Relaxed structures: P63mc CdS(10-10) on I41/amd LuPO4(100)

3 cells of CdS(10-10) on 2 of LuPO4(100), with [0001] along [010]; the film is strained by −0.8% and −5.0% in the plane and +3.4% along its normal. The learned potential PET-MAD placed the film on the substrate, for up to three pairs of terminations. DFT then relaxed up to 6 Å on each side of the interface, with the rest of the substrate held and the rest of the film rigid, and the same atoms of each slab alone.

The interface (36 Cd, 24 Lu, 96 O, 24 P and 36 S atoms), relaxed in r2SCAN+rVV10:
216
Lattice="0 6.7079 0 -11.8254 0 0 0 0 56" pbc="T T F"
O -6.38 0.002 7.327
O -0.467 0.002 7.327
O -6.926 3.353 7.327
O -1.014 3.353 7.327
P -7.396 0 8.439
P -1.483 0 8.439
O -8.406 1.177 8.433
O -2.493 1.177 8.433
O -10.811 2.176 8.43
O -4.899 2.176 8.43
P -11.821 3.354 8.438
P -5.908 3.354 8.438
O -10.811 4.531 8.428
O -4.898 4.531 8.428
O -8.406 5.53 8.429
O -2.493 5.53 8.429
Lu -10.427 0.001 8.58
Lu -4.514 0.001 8.58
Lu -8.789 3.356 8.581
Lu -2.876 3.356 8.581
O -6.792 3.354 9.73
O -0.879 3.354 9.73
O -6.51 6.707 9.729
O -0.597 6.707 9.729
O -9.369 3.355 10.716
O -3.456 3.355 10.716
O -9.85 6.706 10.717
O -3.937 6.706 10.717
P -8.885 0 11.914
Lu -5.936 0.003 11.894
P -2.972 0 11.914
Lu -0.023 0.003 11.894
O -7.927 1.197 11.912
O -2.014 1.197 11.912
O -11.291 2.158 11.912
O -5.379 2.158 11.912
P -10.332 3.355 11.914
Lu -7.365 3.357 11.893
P -4.419 3.355 11.914
Lu -1.453 3.357 11.893
O -11.291 4.551 11.915
O -5.379 4.551 11.915
O -7.926 5.511 11.913
O -2.013 5.511 11.913
O -9.832 0 13.12
O -3.919 0 13.12
O -9.385 3.354 13.12
O -3.472 3.354 13.12
O -6.428 0 14.082
O -0.516 0 14.082
O -6.875 3.354 14.082
O -0.963 3.354 14.082
Lu -10.347 0 15.278
P -7.391 0 15.278
Lu -4.435 0 15.278
P -1.478 0 15.278
O -8.353 1.196 15.278
O -2.441 1.196 15.278
O -10.863 2.158 15.278
O -4.95 2.158 15.278
Lu -8.869 3.354 15.278
P -5.913 3.354 15.278
Lu -2.956 3.354 15.278
P 0 3.354 15.278
O -10.863 4.55 15.278
O -4.95 4.55 15.278
O -8.353 5.512 15.278
O -2.441 5.512 15.278
O -6.428 0 16.474
O -0.516 0 16.474
O -6.875 3.354 16.474
O -0.963 3.354 16.474
O -9.832 0 17.436
O -3.919 0 17.436
O -9.385 3.354 17.436
O -3.472 3.354 17.436
P -8.869 0 18.632
Lu -5.913 0 18.632
P -2.956 0 18.632
Lu 0 0 18.632
O -7.907 1.196 18.632
O -1.994 1.196 18.632
O -11.31 2.158 18.632
O -5.397 2.158 18.632
P -10.347 3.354 18.632
Lu -7.391 3.354 18.632
P -4.435 3.354 18.632
Lu -1.478 3.354 18.632
O -11.31 4.55 18.632
O -5.397 4.55 18.632
O -7.907 5.512 18.632
O -1.994 5.512 18.632
O -9.832 0 19.828
O -3.919 0 19.828
O -9.385 3.354 19.828
O -3.472 3.354 19.828
O -6.428 0 20.79
O -0.516 0 20.79
O -6.875 3.354 20.79
O -0.963 3.354 20.79
Lu -10.33 0.006 21.984
Lu -4.431 0.005 21.987
P -1.466 0.009 21.996
O -8.345 1.197 21.993
O -2.431 1.207 21.986
O -10.861 2.165 21.99
O -4.953 2.156 21.982
P -11.824 3.362 21.983
Lu -8.88 3.354 21.991
P -5.917 3.352 21.989
Lu -2.969 3.355 21.987
O -4.949 4.548 22.003
O -10.862 4.559 21.984
O -8.347 5.507 21.991
O -2.435 5.519 22.014
P -7.379 6.705 22.002
O -0.475 0.029 23.178
O -6.891 3.341 23.187
O -0.975 3.372 23.178
O -6.411 6.696 23.199
O -9.773 0.015 24.121
O -3.909 0.125 24.117
O -3.517 3.272 24.157
O -9.434 3.375 24.151
O -1.961 5.556 25.162
Lu -11.766 0.019 25.326
P -2.919 0.052 25.311
O -7.788 1.212 25.349
Lu -7.46 3.398 25.298
Lu -1.505 3.416 25.271
O -5.421 4.554 25.294
P -8.848 0.08 25.368
O -1.906 1.225 25.384
O -11.4 2.219 25.402
P -10.337 3.352 25.427
P -4.435 3.371 25.402
Lu -5.827 6.704 25.396
O -11.3 4.571 25.46
O -7.909 5.558 25.451
O -5.441 2.205 25.566
O -3.848 0.017 26.5
O -9.866 0.278 26.476
O -9.322 3.233 26.542
O -3.417 3.466 26.543
S -1.244 5.658 28.177
S -5.845 5.666 28.253
Cd -3.552 4.753 28.559
Cd -9.467 1.143 28.793
S -9.406 5.421 28.797
Cd -1.715 1.075 29.246
Cd -5.344 1.11 29.251
S -11.451 2.306 29.83
S -7.455 2.305 29.817
S -3.518 2.555 29.981
Cd -11.453 4.839 29.969
Cd -7.431 4.823 30.057
S -3.516 5.776 32.041
Cd -11.397 1.68 32.296
Cd -7.465 1.705 32.286
S -11.417 5.865 32.259
S -7.441 5.893 32.3
Cd -3.517 1.508 32.448
S -9.43 2.54 33.599
S -5.489 2.54 33.599
S -1.547 2.54 33.599
Cd -9.43 5.063 33.551
Cd -5.488 5.063 33.551
Cd -1.546 5.063 33.551
S -9.43 5.895 35.938
S -5.488 5.895 35.938
S -1.546 5.895 35.938
Cd -9.43 1.708 35.987
Cd -5.488 1.708 35.987
Cd -1.546 1.708 35.987
S -11.401 2.54 37.315
S -7.459 2.54 37.315
S -3.518 2.54 37.315
Cd -11.4 5.063 37.267
Cd -7.459 5.063 37.267
Cd -3.517 5.063 37.267
Cd -11.401 1.708 39.703
Cd -7.459 1.708 39.703
Cd -3.517 1.708 39.703
S -11.401 5.895 39.655
S -7.459 5.895 39.655
S -3.517 5.895 39.655
S -9.43 2.54 41.031
S -5.489 2.54 41.031
S -1.547 2.54 41.031
Cd -9.43 5.063 40.983
Cd -5.488 5.063 40.983
Cd -1.546 5.063 40.983
Cd -9.43 1.708 43.419
Cd -5.488 1.708 43.419
Cd -1.546 1.708 43.419
S -9.43 5.895 43.371
S -5.488 5.895 43.371
S -1.546 5.895 43.371
Cd -11.4 4.995 44.626
Cd -7.458 4.995 44.626
Cd -3.517 4.995 44.626
S -11.401 2.48 44.795
S -7.459 2.48 44.795
S -3.517 2.48 44.795
S -11.398 5.838 47.021
S -7.457 5.838 47.021
S -3.515 5.838 47.021
Cd -11.4 1.682 47.264
Cd -7.459 1.682 47.264
Cd -3.517 1.682 47.264
Cd -9.427 4.566 47.799
Cd -5.485 4.566 47.799
Cd -1.543 4.566 47.799
S -9.43 2.333 48.652
S -5.488 2.333 48.652
S -1.546 2.333 48.652

The strained slab of P63mc CdS(10-10) alone (36 Cd and 36 S atoms), relaxed in r2SCAN+rVV10:
72
Lattice="0 6.7079 0 -11.8254 0 0 0 0 33.6" pbc="T T F"
S -9.42 5.719 6.635
S -5.479 5.719 6.635
S -1.537 5.719 6.635
Cd -9.417 1.245 7.485
Cd -5.475 1.245 7.485
Cd -1.534 1.245 7.485
Cd -11.39 5.069 8.019
Cd -7.449 5.069 8.019
Cd -3.507 5.069 8.019
S -11.389 2.518 8.265
S -7.447 2.518 8.265
S -3.506 2.518 8.265
S -11.391 5.869 10.487
S -7.449 5.869 10.487
S -3.507 5.869 10.487
Cd -11.391 1.675 10.657
Cd -7.449 1.675 10.657
Cd -3.507 1.675 10.657
S -9.421 2.574 11.911
S -5.479 2.574 11.911
S -1.537 2.574 11.911
Cd -9.42 5.097 11.863
Cd -5.478 5.097 11.863
Cd -1.536 5.097 11.863
Cd -9.42 1.743 14.3
Cd -5.478 1.743 14.3
Cd -1.536 1.743 14.3
S -9.42 5.929 14.251
S -5.478 5.929 14.251
S -1.536 5.929 14.251
S -11.391 2.574 15.627
S -7.45 2.574 15.627
S -3.508 2.574 15.627
Cd -11.391 5.097 15.579
Cd -7.449 5.097 15.579
Cd -3.507 5.097 15.579
Cd -11.391 1.743 18.015
Cd -7.449 1.743 18.015
Cd -3.507 1.743 18.015
S -11.391 5.929 17.967
S -7.449 5.929 17.967
S -3.507 5.929 17.967
S -9.421 2.574 19.343
S -5.479 2.574 19.343
S -1.537 2.574 19.343
Cd -9.42 5.097 19.295
Cd -5.478 5.097 19.295
Cd -1.536 5.097 19.295
Cd -9.42 1.743 21.732
Cd -5.478 1.743 21.732
Cd -1.536 1.743 21.732
S -9.42 5.929 21.683
S -5.478 5.929 21.683
S -1.536 5.929 21.683
Cd -11.39 5.029 22.938
Cd -7.449 5.029 22.938
Cd -3.507 5.029 22.938
S -11.391 2.514 23.107
S -7.449 2.514 23.107
S -3.507 2.514 23.107
S -11.389 5.872 25.333
S -7.447 5.872 25.333
S -3.505 5.872 25.333
Cd -11.391 1.717 25.577
Cd -7.449 1.717 25.577
Cd -3.507 1.717 25.577
Cd -9.417 4.601 26.112
Cd -5.475 4.601 26.112
Cd -1.533 4.601 26.112
S -9.42 2.367 26.965
S -5.479 2.367 26.965
S -1.537 2.367 26.965
